Relaxed structures from a DFT study of Sb on Ge's site at the perfect screw dislocation in Ge (Fd-3m)

They can include metastable forms and reference structures, such as a clean host or a free molecule. Learned potentials proposed many of the starting structures, and made any amorphous part.

The defect in the dipole's cell (Ge575Sb, charge +1), relaxed in r2SCAN:
576
Lattice="21.2816 -19.7002 2.0054 20.7081 19.7002 -2.014 0 0 16.0607" pbc="T T T"
Ge 30.165 10.251 -1.004
Ge 27.833 9.478 -0.774
Ge 13.87 6.905 -0.659
Ge 13.877 9.363 -0.724
Ge 25.52 6.194 -0.561
Ge 16.193 10.206 -0.583
Ge 23.175 10.286 -0.567
Ge 25.487 13.588 -0.607
Ge 18.555 6.14 -0.488
Ge 20.869 6.984 -0.478
Ge 20.858 9.443 -0.522
Ge 16.189 12.667 -0.549
Ge 23.166 12.747 -0.514
Ge 18.503 13.507 -0.472
Ge 18.587 3.684 -0.342
Ge 18.477 15.964 -0.336
Ge 20.783 16.818 -0.313
Ge 20.719 19.273 -0.058
Ge 14.189 -0.471 0.049
Ge 16.445 0.387 -0.032
Ge 40.813 0.4 0.002
Ge 5.84 0.468 0.084
Ge 30.068 0.55 0.288
Ge 25.753 -3.661 0.411
Ge 14.111 -2.934 0.373
Ge 5.719 2.917 0.372
Ge 36.071 3.621 0.398
Ge 33.756 2.755 0.523
Ge 28.071 -2.815 0.558
Ge 8.051 3.669 0.629
Ge 11.821 -6.294 0.747
Ge 11.834 -3.874 0.668
Ge 8.051 6.148 0.732
Ge 30.466 -6.97 0.872
Ge 31.346 6.969 0.877
Ge 31.35 9.43 0.95
Ge 10.368 9.42 1.009
Ge 9.469 -6.988 1.084
Ge 10.365 6.953 1.092
Ge 32.78 -6.167 1.23
Ge 28.993 6.277 1.214
Ge 12.703 10.194 1.236
Ge 32.776 -3.688 1.333
Ge 28.985 3.858 1.293
Ge 26.675 10.288 1.286
Ge 26.673 12.756 1.348
Ge 7.064 -2.777 1.439
Ge 12.754 2.8 1.405
Ge 15.052 6.109 1.399
Ge 17.364 9.402 1.442
Ge 24.348 9.471 1.423
Ge 15.015 13.483 1.447
Ge 22.042 6.169 1.538
Ge 17.373 6.944 1.493
Ge 24.357 7.012 1.457
Ge 19.681 10.243 1.485
Ge 19.669 12.701 1.53
Ge 21.983 13.544 1.519
Ge 4.75 -3.644 1.563
Ge 35.109 -2.939 1.588
Ge 26.706 2.921 1.588
Ge 15.072 3.648 1.551
Ge 10.754 -0.567 1.673
Ge 19.761 2.861 1.702
Ge 22.067 3.71 1.677
Ge 21.95 16.001 1.664
Ge 34.983 -0.491 1.877
Ge 26.633 0.457 1.912
Ge 17.539 -0.445 2.035
Ge 24.375 -0.395 1.994
Ge 2.295 0.427 1.984
Ge 12.97 0.372 1.964
Ge 19.841 0.407 1.982
Ge 37.302 0.37 1.984
Ge 6.975 -0.342 2.115
Ge 20.04 -16.845 2.271
Ge 22.346 -15.991 2.295
Ge 22.236 -3.693 2.302
Ge 17.588 -2.9 2.273
Ge 24.542 -2.841 2.347
Ge 22.325 -13.532 2.428
Ge 19.954 -6.995 2.436
Ge 22.268 -6.151 2.446
Ge 15.284 -3.751 2.382
Ge 37.253 2.819 2.354
Ge 4.548 3.735 2.386
Ge 17.65 -12.768 2.472
Ge 24.638 -12.687 2.509
Ge 17.642 -10.307 2.525
Ge 24.641 -10.226 2.54
Ge 19.957 -9.456 2.467
Ge 15.294 -6.208 2.521
Ge 15.33 -13.611 2.567
Ge 26.96 -6.92 2.62
Ge 10.623 -2.892 2.614
Ge 12.973 -9.496 2.731
Ge 26.957 -9.378 2.685
Ge 12.982 -7.045 2.741
Ge 29.312 -3.651 2.694
Ge 32.544 3.637 2.66
Ge 29.298 -6.124 2.815
Ge 9.203 3.006 2.763
Ge 32.539 6.106 2.803
Ge 30.098 0.594 2.929
Ge 9.104 0.597 3.048
Ge 30.17 10.266 3.017
Ge 33.984 -7.053 3.235
Ge 8.296 -6.131 3.163
Ge 30.194 3.003 3.214
Ge 11.553 6.114 3.17
Ge 8.314 -3.656 3.283
Ge 11.554 3.644 3.316
Ge 27.843 7.018 3.287
Ge 13.867 9.4 3.299
Ge 27.841 9.478 3.273
Ge 31.622 -2.891 3.362
Ge 13.875 6.934 3.365
Ge 16.193 10.215 3.434
Ge 23.172 10.277 3.447
Ge 25.483 13.575 3.396
Ge 18.547 6.132 3.525
Ge 25.521 6.201 3.462
Ge 20.863 6.976 3.533
Ge 20.854 9.435 3.49
Ge 16.182 12.673 3.467
Ge 23.165 12.736 3.497
Ge 18.497 13.514 3.546
Ge 36.282 -3.76 3.592
Ge 3.546 -2.842 3.631
Ge 16.263 2.821 3.618
Ge 25.54 3.744 3.59
Ge 38.59 -2.916 3.695
Ge 23.236 2.895 3.708
Ge 18.576 3.672 3.669
Ge 18.471 15.974 3.685
Ge 20.777 16.822 3.708
Ge 38.534 -0.459 3.935
Ge 27.969 -0.341 3.864
Ge 3.381 -0.398 3.984
Ge 21.004 -0.416 4.021
Ge 16.307 0.375 3.989
Ge 23.288 0.442 3.99
Ge 33.966 0.368 4.013
Ge 40.836 0.393 3.988
Ge 20.695 19.276 3.988
Ge 13.989 -0.487 4.099
Ge 5.638 0.455 4.066
Ge 23.529 -16.822 4.266
Ge 18.86 -16.037 4.315
Ge 18.759 -3.714 4.297
Ge 21.069 -2.87 4.276
Ge 31.75 -0.568 4.303
Ge 21.142 -12.732 4.442
Ge 18.776 -6.169 4.424
Ge 25.745 -3.636 4.421
Ge 14.109 -2.935 4.387
Ge 5.717 2.918 4.389
Ge 36.063 3.638 4.427
Ge 18.827 -13.577 4.453
Ge 25.815 -13.507 4.515
Ge 21.156 -10.27 4.453
Ge 16.456 -9.486 4.536
Ge 23.467 -9.406 4.528
Ge 16.467 -7.025 4.516
Ge 23.46 -6.946 4.476
Ge 28.062 -2.775 4.541
Ge 14.159 -12.79 4.622
Ge 25.78 -6.103 4.579
Ge 11.777 -3.687 4.644
Ge 33.744 2.796 4.572
Ge 28.136 -12.688 4.695
Ge 14.146 -10.335 4.688
Ge 28.146 -10.231 4.701
Ge 11.776 -6.166 4.748
Ge 7.995 3.858 4.685
Ge 8.007 6.278 4.763
Ge 30.471 -6.984 4.892
Ge 31.353 6.95 4.881
Ge 30.47 -9.445 4.964
Ge 10.371 9.429 5.027
Ge 31.35 9.416 4.96
Ge 9.463 -6.968 5.11
Ge 10.361 6.968 5.1
Ge 32.825 -6.297 5.229
Ge 29.039 6.149 5.243
Ge 32.832 -3.878 5.306
Ge 29.042 3.67 5.347
Ge 12.698 10.213 5.283
Ge 26.657 10.314 5.299
Ge 7.074 -2.818 5.42
Ge 15.051 6.092 5.412
Ge 24.343 9.471 5.44
Ge 26.656 12.769 5.367
Ge 12.765 2.761 5.452
Ge 17.371 6.937 5.509
Ge 24.347 7.012 5.474
Ge 17.364 9.399 5.456
Ge 19.683 10.241 5.498
Ge 19.674 12.702 5.541
Ge 15.018 13.484 5.472
Ge 21.99 13.547 5.53
Ge 4.756 -3.665 5.564
Ge 35.111 -2.943 5.601
Ge 26.709 2.922 5.604
Ge 15.081 3.625 5.57
Ge 22.033 6.172 5.552
Ge 9.072 0.55 5.688
Ge 19.753 2.861 5.713
Ge 22.059 3.715 5.689
Ge 21.961 16.007 5.674
Ge 35.182 -0.482 5.925
Ge 26.834 0.475 5.893
Ge 17.534 -0.451 6.001
Ge 6.858 -0.39 5.979
Ge 24.514 -0.384 6.003
Ge 19.817 0.406 5.97
Ge 37.441 0.365 6.006
Ge 12.853 0.327 6.128
Ge 2.289 0.427 6.056
Ge 20.045 -16.854 6.28
Ge 22.359 -16.024 6.298
Ge 22.248 -3.677 6.322
Ge 17.582 -2.905 6.282
Ge 22.35 -13.566 6.41
Ge 19.882 -9.397 6.362
Ge 19.953 -6.944 6.447
Ge 15.279 -3.755 6.401
Ge 24.563 -2.83 6.373
Ge 37.266 2.806 6.36
Ge 4.546 3.731 6.4
Ge 17.649 -12.767 6.484
Ge 24.656 -12.701 6.527
Ge 17.601 -10.307 6.536
Ge 24.67 -10.242 6.526
Ge 15.292 -6.213 6.527
Ge 22.284 -6.138 6.457
Ge 15.328 -13.601 6.595
Ge 26.958 -6.945 6.626
Ge 9.204 2.873 6.63
Ge 12.971 -9.495 6.718
Ge 26.988 -9.412 6.687
Ge 12.972 -7.035 6.705
Ge 29.273 -3.657 6.678
Ge 32.506 3.637 6.709
Ge 29.282 -6.128 6.822
Ge 10.625 -3.02 6.777
Ge 32.518 6.111 6.829
Ge 31.719 -0.614 6.944
Ge 30.168 10.251 7.026
Ge 10.725 -0.612 7.062
Ge 8.276 -6.127 7.188
Ge 31.625 -3.024 7.229
Ge 11.532 6.109 7.178
Ge 33.978 -7.03 7.302
Ge 8.275 -3.658 7.332
Ge 11.514 3.636 7.299
Ge 27.833 7.029 7.25
Ge 13.875 9.363 7.307
Ge 27.835 9.479 7.256
Ge 30.196 2.877 7.378
Ge 13.87 6.905 7.372
Ge 16.191 10.206 7.448
Ge 25.487 13.588 7.424
Ge 18.555 6.14 7.543
Ge 25.521 6.195 7.469
Ge 20.857 9.443 7.508
Ge 23.175 10.285 7.464
Ge 16.189 12.667 7.482
Ge 23.166 12.746 7.516
Ge 36.279 -3.76 7.605
Ge 3.567 -2.846 7.637
Ge 16.282 2.829 7.644
Ge 25.535 3.738 7.609
Ge 20.869 6.983 7.553
Ge 18.503 13.506 7.559
Ge 38.583 -2.914 7.722
Ge 23.227 2.894 7.714
Ge 18.587 3.682 7.689
Ge 18.478 15.964 7.696
Ge 20.783 16.818 7.718
Ge 33.848 0.32 7.877
Ge 38.53 -0.461 8.005
Ge 3.523 -0.398 8.008
Ge 20.981 -0.416 8.009
Ge 27.854 -0.381 8.028
Ge 16.446 0.384 7.998
Ge 23.282 0.438 7.956
Ge 40.813 0.396 8.034
Ge 20.719 19.272 7.976
Ge 14.189 -0.471 8.079
Ge 5.84 0.467 8.115
Ge 23.521 -16.815 8.302
Ge 18.863 -16.049 8.327
Ge 18.753 -3.714 8.315
Ge 21.061 -2.87 8.29
Ge 30.071 0.553 8.319
Ge 25.76 -3.646 8.442
Ge 14.112 -2.935 8.404
Ge 5.719 2.916 8.405
Ge 36.069 3.618 8.431
Ge 18.798 -13.595 8.473
Ge 25.823 -13.511 8.546
Ge 21.155 -12.897 8.46
Sb 21.147 -10.261 8.507
Ge 16.453 -7.021 8.535
Ge 23.468 -6.91 8.501
Ge 18.766 -6.175 8.454
Ge 14.143 -12.777 8.644
Ge 16.456 -9.479 8.569
Ge 23.629 -9.358 8.553
Ge 25.796 -6.105 8.595
Ge 28.079 -2.807 8.588
Ge 33.754 2.754 8.554
Ge 14.133 -10.309 8.706
Ge 11.834 -3.875 8.698
Ge 8.051 3.668 8.66
Ge 28.133 -12.666 8.764
Ge 28.138 -10.213 8.757
Ge 11.822 -6.294 8.777
Ge 8.052 6.147 8.765
Ge 30.467 -6.969 8.902
Ge 31.347 6.97 8.909
Ge 30.473 -9.436 8.983
Ge 10.366 9.42 9.043
Ge 31.352 9.431 8.982
Ge 9.469 -6.988 9.114
Ge 10.365 6.953 9.123
Ge 28.994 6.278 9.245
Ge 32.781 -6.166 9.26
Ge 28.986 3.859 9.324
Ge 12.702 10.195 9.268
Ge 26.675 10.288 9.316
Ge 32.777 -3.687 9.363
Ge 12.754 2.8 9.435
Ge 15.052 6.109 9.429
Ge 26.674 12.756 9.378
Ge 7.064 -2.777 9.469
Ge 17.372 6.943 9.523
Ge 24.356 7.012 9.487
Ge 17.364 9.402 9.473
Ge 24.349 9.471 9.453
Ge 19.68 10.243 9.515
Ge 15.016 13.484 9.478
Ge 21.983 13.544 9.549
Ge 4.75 -3.644 9.593
Ge 35.11 -2.939 9.619
Ge 26.706 2.922 9.619
Ge 15.072 3.647 9.581
Ge 22.041 6.169 9.568
Ge 19.669 12.701 9.561
Ge 10.755 -0.567 9.703
Ge 19.761 2.86 9.732
Ge 22.067 3.709 9.708
Ge 21.95 16 9.694
Ge 34.984 -0.491 9.908
Ge 26.634 0.459 9.943
Ge 24.375 -0.393 10.025
Ge 2.295 0.426 10.021
Ge 12.97 0.372 9.994
Ge 19.841 0.406 10.013
Ge 37.302 0.37 10.015
Ge 17.54 -0.447 10.067
Ge 6.975 -0.343 10.146
Ge 20.038 -16.849 10.308
Ge 22.351 -16.013 10.335
Ge 22.237 -3.688 10.335
Ge 17.59 -2.904 10.31
Ge 15.284 -3.75 10.414
Ge 24.545 -2.839 10.38
Ge 37.252 2.819 10.387
Ge 4.548 3.734 10.419
Ge 22.341 -13.557 10.497
Ge 17.647 -12.776 10.518
Ge 24.65 -12.695 10.54
Ge 19.947 -6.952 10.48
Ge 22.275 -6.146 10.491
Ge 15.323 -13.613 10.6
Ge 17.597 -10.315 10.57
Ge 24.672 -10.234 10.612
Ge 15.293 -6.207 10.557
Ge 10.623 -2.892 10.644
Ge 19.882 -9.401 10.655
Ge 26.981 -9.375 10.726
Ge 26.965 -6.916 10.656
Ge 29.315 -3.648 10.726
Ge 32.544 3.638 10.691
Ge 12.977 -9.495 10.768
Ge 12.982 -7.045 10.773
Ge 29.303 -6.122 10.847
Ge 9.203 3.006 10.795
Ge 32.539 6.107 10.835
Ge 30.098 0.595 10.96
Ge 30.171 10.266 11.048
Ge 9.104 0.596 11.078
Ge 8.297 -6.131 11.193
Ge 30.193 3.004 11.245
Ge 11.553 6.114 11.202
Ge 33.984 -7.052 11.266
Ge 8.314 -3.656 11.313
Ge 11.555 3.644 11.346
Ge 27.843 7.019 11.317
Ge 13.867 9.4 11.33
Ge 27.841 9.479 11.303
Ge 31.625 -2.89 11.393
Ge 13.875 6.934 11.395
Ge 25.483 13.574 11.426
Ge 25.521 6.201 11.492
Ge 20.854 9.435 11.52
Ge 16.192 10.215 11.464
Ge 23.171 10.276 11.477
Ge 16.182 12.673 11.498
Ge 23.165 12.736 11.527
Ge 36.283 -3.759 11.623
Ge 16.263 2.821 11.648
Ge 25.54 3.744 11.621
Ge 18.547 6.132 11.555
Ge 20.863 6.976 11.564
Ge 18.497 13.515 11.576
Ge 38.59 -2.914 11.726
Ge 3.546 -2.843 11.663
Ge 23.236 2.895 11.739
Ge 18.576 3.672 11.699
Ge 18.471 15.975 11.715
Ge 20.777 16.823 11.738
Ge 27.969 -0.34 11.895
Ge 38.535 -0.456 11.967
Ge 3.382 -0.401 12.018
Ge 16.308 0.375 12.019
Ge 23.288 0.442 12.022
Ge 33.967 0.37 12.044
Ge 40.837 0.397 12.02
Ge 20.695 19.277 12.018
Ge 13.989 -0.487 12.129
Ge 21.005 -0.416 12.053
Ge 5.638 0.455 12.097
Ge 23.529 -16.823 12.315
Ge 18.76 -3.713 12.339
Ge 21.069 -2.87 12.312
Ge 31.751 -0.567 12.335
Ge 18.859 -16.037 12.35
Ge 14.109 -2.935 12.419
Ge 5.716 2.918 12.423
Ge 18.826 -13.577 12.5
Ge 21.142 -12.731 12.491
Ge 23.46 -6.946 12.522
Ge 18.777 -6.168 12.487
Ge 25.746 -3.636 12.454
Ge 36.064 3.642 12.46
Ge 25.815 -13.508 12.557
Ge 21.155 -10.27 12.567
Ge 16.456 -9.484 12.599
Ge 23.468 -9.406 12.577
Ge 16.467 -7.024 12.551
Ge 25.781 -6.103 12.615
Ge 28.063 -2.775 12.572
Ge 33.745 2.798 12.603
Ge 14.159 -12.789 12.659
Ge 28.136 -12.689 12.728
Ge 14.146 -10.334 12.729
Ge 11.777 -3.686 12.674
Ge 7.994 3.858 12.717
Ge 28.145 -10.231 12.75
Ge 11.777 -6.165 12.78
Ge 8.006 6.277 12.796
Ge 30.472 -6.984 12.925
Ge 31.352 6.95 12.913
Ge 30.47 -9.445 13
Ge 31.348 9.416 12.993
Ge 9.463 -6.968 13.141
Ge 10.36 6.968 13.132
Ge 10.372 9.429 13.061
Ge 32.826 -6.296 13.26
Ge 32.833 -3.876 13.338
Ge 29.038 6.149 13.274
Ge 12.699 10.213 13.314
Ge 26.656 10.314 13.329
Ge 7.074 -2.819 13.45
Ge 29.042 3.67 13.379
Ge 15.052 6.093 13.442
Ge 26.656 12.769 13.397
Ge 12.765 2.761 13.483
Ge 17.371 6.937 13.539
Ge 24.347 7.012 13.504
Ge 17.365 9.399 13.486
Ge 24.342 9.471 13.47
Ge 19.683 10.241 13.528
Ge 15.018 13.485 13.502
Ge 4.757 -3.667 13.594
Ge 35.112 -2.94 13.632
Ge 26.709 2.921 13.635
Ge 15.081 3.626 13.6
Ge 22.033 6.173 13.582
Ge 19.674 12.702 13.571
Ge 21.99 13.547 13.56
Ge 9.073 0.549 13.719
Ge 19.753 2.862 13.743
Ge 22.059 3.715 13.719
Ge 21.962 16.007 13.704
Ge 26.833 0.474 13.924
Ge 35.186 -0.478 13.956
Ge 6.858 -0.39 14.009
Ge 17.533 -0.448 14.033
Ge 24.514 -0.386 14.034
Ge 19.817 0.407 14.001
Ge 37.444 0.373 14.037
Ge 2.288 0.431 14.086
Ge 12.853 0.327 14.158
Ge 20.047 -16.85 14.316
Ge 22.353 -16.001 14.339
Ge 17.581 -2.901 14.319
Ge 15.279 -3.756 14.432
Ge 22.248 -3.683 14.355
Ge 24.561 -2.833 14.406
Ge 37.276 2.817 14.39
Ge 4.543 3.737 14.431
Ge 22.332 -13.541 14.481
Ge 17.651 -12.757 14.53
Ge 19.96 -6.988 14.493
Ge 22.276 -6.142 14.502
Ge 15.334 -13.598 14.628
Ge 24.644 -12.693 14.557
Ge 17.644 -10.297 14.58
Ge 24.64 -10.235 14.595
Ge 19.96 -9.447 14.55
Ge 15.294 -6.214 14.563
Ge 26.965 -9.415 14.726
Ge 12.973 -7.035 14.736
Ge 26.955 -6.949 14.662
Ge 29.272 -3.659 14.709
Ge 9.205 2.872 14.661
Ge 32.506 3.637 14.74
Ge 12.967 -9.495 14.754
Ge 10.625 -3.02 14.808
Ge 29.278 -6.13 14.854
Ge 32.519 6.111 14.86
Ge 31.719 -0.614 14.975
Ge 10.726 -0.612 15.093
Ge 8.275 -6.127 15.219
Ge 11.532 6.109 15.209
Ge 33.979 -7.03 15.333
Ge 31.624 -3.024 15.26
Ge 11.514 3.636 15.329
Ge 27.832 7.028 15.281
Ge 8.275 -3.658 15.362
Ge 30.196 2.874 15.408
Ge 36.279 -3.759 15.635
Ge 25.535 3.738 15.639
Ge 3.568 -2.846 15.666
Ge 16.281 2.832 15.675
Ge 23.227 2.894 15.744
Ge 38.583 -2.912 15.752
Ge 33.849 0.321 15.907
Ge 38.531 -0.459 16.034
Ge 3.523 -0.399 16.035
Ge 20.98 -0.417 16.04
Ge 23.282 0.438 15.986
Ge 27.851 -0.387 16.059
Ge 23.518 -16.811 16.332
Ge 18.754 -3.719 16.345
Ge 21.06 -2.87 16.32
Ge 18.871 -16.026 16.358
Ge 18.839 -13.568 16.503
Ge 21.151 -12.723 16.492
Ge 21.148 -10.265 16.538
Ge 23.455 -6.958 16.53
Ge 18.776 -6.179 16.485
Ge 25.814 -13.504 16.576
Ge 16.465 -9.487 16.6
Ge 23.462 -9.416 16.581
Ge 16.462 -7.027 16.565
Ge 25.775 -6.122 16.625
Ge 14.143 -12.776 16.675
Ge 14.138 -10.308 16.737
Ge 28.127 -12.665 16.794
Ge 28.132 -10.212 16.787
Ge 30.468 -9.437 17.013
